Relaxed point defects in AlP (P63mc)

Each is one defect in a periodic cell, named by the atoms that it adds and removes. Nearby atoms may have rearranged, and its site needn't be the most stable one. Unless it was free, the lattice is the bulk crystal's, which may come from another functional.

Si in place of one P atom (Al24P23Si, charge +1, atomic moments summing to 0.9 μB), relaxed in r2SCAN:
48
Lattice="7.7358 0 -6.35 -3.8679 6.6994 -6.35 3.8679 6.6994 6.35" pbc="T T T"
Al 1.831 7.773 -9.474
P 5.792 7.811 -7.167
P 3.859 4.458 -7.147
P 1.938 7.808 -7.119
Al 5.787 5.573 -6.355
Al 1.929 5.561 -6.346
Al 3.874 8.944 -6.35
Al 5.799 12.277 -6.346
P 3.864 2.256 -3.987
Si 7.752 2.289 -3.962
P -1.911 5.526 -3.981
P 1.931 5.59 -3.966
P 5.772 5.635 -3.981
P 7.734 8.933 -3.977
P 0.023 8.954 -3.987
P 3.868 8.951 -3.977
P 5.809 12.283 -3.972
Al 0.024 4.435 -3.173
Al 3.866 4.488 -3.176
Al -1.836 7.728 -3.198
Al 1.945 7.818 -3.173
Al 5.792 7.844 -3.17
Al 3.857 11.167 -3.173
Al 7.738 11.157 -3.172
Al 7.685 4.567 -3.116
P 1.977 1.075 -0.823
P -0.001 4.456 -0.776
P 3.864 4.468 -0.8
P 7.718 4.484 -0.757
P 1.924 7.808 -0.799
P 5.795 7.812 -0.797
P 9.655 7.8 -0.805
P 3.872 11.145 -0.802
P -0.01 11.163 -0.789
Al 0.038 2.173 -0.114
Al 3.871 2.244 -0.013
Al 1.937 5.578 0.001
Al 5.784 5.59 0.011
Al -0.002 8.932 -0.011
Al 3.865 8.919 -0.007
Al 7.729 8.929 -0.014
Al 1.944 12.248 -0.012
P 1.935 5.582 2.38
P 5.801 5.581 2.38
P 3.882 8.915 2.371
Al 3.863 4.474 3.187
Al 1.934 7.814 3.157
Al 5.807 7.8 3.157

Si in place of one P atom (Al24P23Si, charge +3), relaxed in r2SCAN:
48
Lattice="7.7358 0 -6.35 -3.8679 6.6994 -6.35 3.8679 6.6994 6.35" pbc="T T T"
Al 3.853 4.437 -9.462
Al 1.517 7.579 -9.36
Al 5.875 7.679 -9.263
P 3.846 4.452 -7.113
P 1.945 7.817 -7.113
P 5.785 7.799 -6.982
Al 1.91 5.556 -6.357
Al 5.771 5.527 -6.312
Al 7.732 8.939 -6.284
Al 3.852 8.951 -6.307
Al 5.823 12.32 -6.301
P -0.199 9.003 -4.056
P 3.833 2.25 -4.01
P -2.031 5.624 -4.001
P 1.875 5.562 -3.995
P 5.782 5.529 -3.945
P 3.778 8.906 -3.95
P 7.695 8.9 -3.917
P 5.785 12.219 -3.941
Al -0.083 4.458 -3.266
Al 3.815 4.465 -3.168
Al 1.88 7.744 -3.14
Al 5.739 7.791 -3.148
Al 9.625 7.848 -3.07
Al 3.81 11.123 -3.139
Al 0.029 11.198 -3.114
Al 7.65 4.619 -2.912
P 1.984 1.055 -0.915
P -0.057 4.546 -0.915
P 3.833 4.469 -0.812
P 1.887 7.842 -0.8
P 5.79 7.806 -0.786
P -0.04 11.15 -0.766
P 3.836 11.161 -0.778
P 9.767 7.861 -0.694
P 7.72 4.508 -0.643
Al 0.206 2.359 -0.187
Al 3.836 2.233 -0.103
Al 1.884 5.593 -0.128
Al 5.731 5.596 0.018
Al 3.849 8.924 -0.035
Al 7.742 8.913 -0.03
Al 1.898 12.279 -0.028
Si 1.36 3.033 2.005
P 1.885 5.403 2.28
P 3.8 8.886 2.341
P 5.78 5.563 2.371
Al 5.755 7.8 3.095

Si in place of one P atom (Al24P23Si, charge +2, atomic moments summing to 1.3 μB), relaxed in r2SCAN:
48
Lattice="7.7358 0 -6.35 -3.8679 6.6994 -6.35 3.8679 6.6994 6.35" pbc="T T T"
Al 1.787 7.718 -9.472
P 3.852 4.454 -7.14
P 1.927 7.804 -7.123
P 5.8 7.82 -7.114
Al 5.779 5.569 -6.366
Al 5.81 12.265 -6.356
Al 1.926 5.559 -6.346
Al 3.86 8.931 -6.34
P 3.854 2.243 -3.983
Si 7.722 2.205 -3.992
P -1.942 5.576 -3.973
P 1.941 5.591 -3.969
P 5.793 5.582 -3.993
P 3.872 8.934 -3.974
P 7.737 8.928 -3.965
P 0.033 8.959 -3.982
P 5.803 12.25 -3.983
Al 0.017 4.462 -3.2
Al 3.862 4.468 -3.171
Al 1.95 7.81 -3.165
Al 5.804 7.824 -3.168
Al 3.854 11.149 -3.158
Al 7.734 11.148 -3.16
Al 0.026 11.17 -3.156
Al 7.76 4.639 -3.125
Al -1.782 7.753 -3.106
P 1.95 1.102 -0.795
P -0.003 4.501 -0.808
P 3.867 4.464 -0.804
P 7.726 4.463 -0.786
P 1.926 7.817 -0.797
P 5.787 7.805 -0.802
P 9.632 7.795 -0.802
P 0.001 11.162 -0.787
P 3.863 11.156 -0.791
Al -0.013 2.24 -0.192
Al 3.866 2.249 -0.008
Al 1.951 5.589 -0.021
Al 5.783 5.583 -0.002
Al 0.016 8.941 0.009
Al 3.863 8.925 -0.009
Al 7.709 8.924 -0.012
Al 1.936 12.267 -0.005
P 1.984 5.587 2.358
P 5.814 5.581 2.372
P 3.875 8.932 2.37
Al 1.938 7.821 3.156
Al 5.789 7.801 3.167

Si in place of one P atom (Al48P47Si, charge -1), relaxed in r2SCAN:
96
Lattice="0 0 12.7001 11.6036 6.6994 0 0 13.3987 0" pbc="T T T"
Al 1.92 5.579 0.007
Al 5.798 5.58 0.008
Al 9.669 5.599 0.012
Al 0 8.94 0.009
Al 3.87 8.933 0.011
Al 7.749 8.925 0.007
Al 1.939 12.297 0.007
Al 5.809 12.281 0.009
Al 9.684 12.28 0.012
Al 3.859 15.623 0.012
Al 7.738 15.634 0.007
Si 0.001 2.235 2.378
P 1.934 5.612 2.384
P 5.794 5.58 2.386
P -0.001 8.94 2.387
P 3.869 8.932 2.388
P 7.71 8.922 2.384
P 1.958 12.265 2.384
P 5.807 12.279 2.387
P 9.665 12.313 2.388
P 3.892 15.621 2.388
P 7.734 15.635 2.383
P 9.649 18.967 2.388
Al 3.849 4.459 3.165
Al 1.935 7.825 3.175
Al 5.791 7.814 3.175
Al 9.663 7.816 3.182
Al 0 11.182 3.165
Al 3.873 11.158 3.175
Al 7.747 11.157 3.166
Al 11.6 11.172 3.183
Al 1.936 14.511 3.183
Al 5.81 14.514 3.174
Al 9.663 14.528 3.174
Al 7.728 17.859 3.174
P 3.863 4.463 5.553
P 7.732 4.465 5.559
P 1.936 7.825 5.56
P 5.795 7.814 5.56
P 9.651 7.804 5.576
P -0.001 11.172 5.553
P 3.875 11.161 5.56
P 7.742 11.165 5.553
P 11.602 11.189 5.577
P 1.955 14.505 5.577
P 5.808 14.513 5.559
P 9.67 14.523 5.559
Al 0.002 2.234 6.319
Al 1.934 5.588 6.353
Al 5.796 5.58 6.352
Al 9.667 5.583 6.359
Al 0.002 8.941 6.352
Al 3.87 8.933 6.362
Al 7.734 8.931 6.354
Al 1.94 12.281 6.354
Al 5.81 12.279 6.352
Al 9.673 12.289 6.359
Al 3.874 15.629 6.359
Al 7.737 15.634 6.357
P 0 2.234 8.711
P 3.876 2.239 8.735
P 1.942 5.589 8.729
P 5.801 5.584 8.735
P 0 8.932 8.736
P 3.868 8.933 8.745
P 7.726 8.939 8.73
P 1.934 12.272 8.729
P 5.8 12.283 8.736
P 9.66 12.288 8.736
P 7.735 15.633 8.738
P 9.67 18.972 8.736
Al 3.865 4.468 9.537
Al 7.733 4.467 9.536
Al 1.93 7.815 9.536
Al 5.802 7.815 9.536
Al 9.663 7.815 9.509
Al -0.001 11.165 9.537
Al 3.865 11.167 9.536
Al 7.732 11.165 9.537
Al 11.602 11.171 9.509
Al 1.936 14.512 9.51
Al 5.8 14.515 9.536
Al 9.668 14.516 9.535
P 3.862 4.463 11.913
P 7.735 4.469 11.912
P 1.934 7.82 11.913
P 5.801 7.815 11.913
P 9.663 7.812 11.871
P 0 11.173 11.913
P 3.871 11.165 11.913
P 7.741 11.165 11.913
P 11.601 11.175 11.871
P 1.943 14.512 11.872
P 5.804 14.515 11.912
P 9.67 14.517 11.911
Al 0.001 2.234 12.689

Si in place of one P atom (Al48P47Si, atomic moments summing to 0.4 μB), loosely relaxed in r2SCAN:
96
Lattice="0 0 12.7001 11.6036 6.6994 0 0 13.3987 0" pbc="T T T"
Al 5.799 12.28 0.001
Al 11.602 15.629 0.001
Si 11.559 8.926 2.331
P 1.971 5.616 2.373
P 5.814 5.585 2.377
P 0.006 8.936 2.381
P 7.72 8.924 2.374
P 3.867 8.954 2.375
P 1.923 12.31 2.375
P 5.814 12.28 2.38
P 9.7 12.256 2.376
P 3.898 15.643 2.375
P 7.741 15.608 2.377
P 9.649 18.952 2.371
Al 0.077 4.499 3.222
Al 3.886 4.477 3.175
Al 1.944 7.838 3.178
Al 5.794 7.821 3.171
Al 9.635 7.771 3.206
Al 3.873 11.182 3.176
Al 7.753 11.151 3.172
Al 2.007 14.527 3.235
Al 5.817 14.505 3.181
Al 9.685 14.503 3.177
Al 7.733 17.842 3.173
Al 11.595 17.873 3.174
P 5.788 7.813 5.55
P 7.731 11.159 5.55
P 0.004 4.48 5.584
P 3.868 4.468 5.553
P 1.929 7.817 5.556
P 9.642 7.801 5.584
P 3.865 11.169 5.553
P 1.944 14.515 5.588
P 5.801 14.511 5.557
P 9.668 14.514 5.553
P 7.728 17.855 5.551
P 11.597 17.864 5.552
Al 5.803 5.582 6.35
Al 3.862 8.935 6.35
Al 11.587 8.931 6.341
Al 3.879 2.242 6.361
Al 1.943 5.588 6.361
Al 7.717 8.929 6.356
Al 1.929 12.271 6.355
Al 5.802 12.28 6.353
Al 9.658 12.285 6.351
Al 7.734 15.627 6.355
Al 11.601 15.632 6.353
Al 9.659 18.969 6.357
P 3.878 2.243 8.732
P 1.947 5.589 8.731
P 5.804 5.587 8.729
P 0 8.934 8.733
P 3.865 8.938 8.729
P 7.721 8.941 8.728
P 11.598 8.933 8.718
P 1.933 12.278 8.728
P 5.802 12.284 8.732
P 9.661 12.288 8.725
P 7.737 15.63 8.735
P 9.669 18.972 8.729
Al 1.937 1.119 9.498
Al -0.001 4.475 9.497
Al 3.873 4.471 9.533
Al 7.733 4.465 9.526
Al 1.933 7.819 9.527
Al 5.795 7.818 9.527
Al 9.654 7.812 9.498
Al 3.868 11.169 9.527
Al 7.734 11.167 9.532
Al 5.802 14.515 9.528
Al 9.67 14.515 9.53
Al 11.602 17.865 9.53
P 3.865 4.465 11.91
P 1.928 7.812 11.904
P 5.787 7.814 11.905
P 9.643 7.804 11.861
P 3.861 11.169 11.907
P 7.73 11.162 11.91
P 11.602 11.176 11.863
P 1.939 14.512 11.866
P 5.795 14.511 11.906
P 9.666 14.511 11.91
P 7.729 17.856 11.904
P 11.599 17.862 11.909
Al 11.586 8.928 12.626
Al 3.858 2.229 12.692
Al 1.925 5.576 12.691
Al 5.801 5.581 12.698
Al 9.661 5.585 12.69
Al 3.858 8.935 12.696
Al 7.73 8.923 12.694
Al 1.926 12.296 12.69
Al 9.677 12.27 12.692
Al 7.731 15.624 12.699
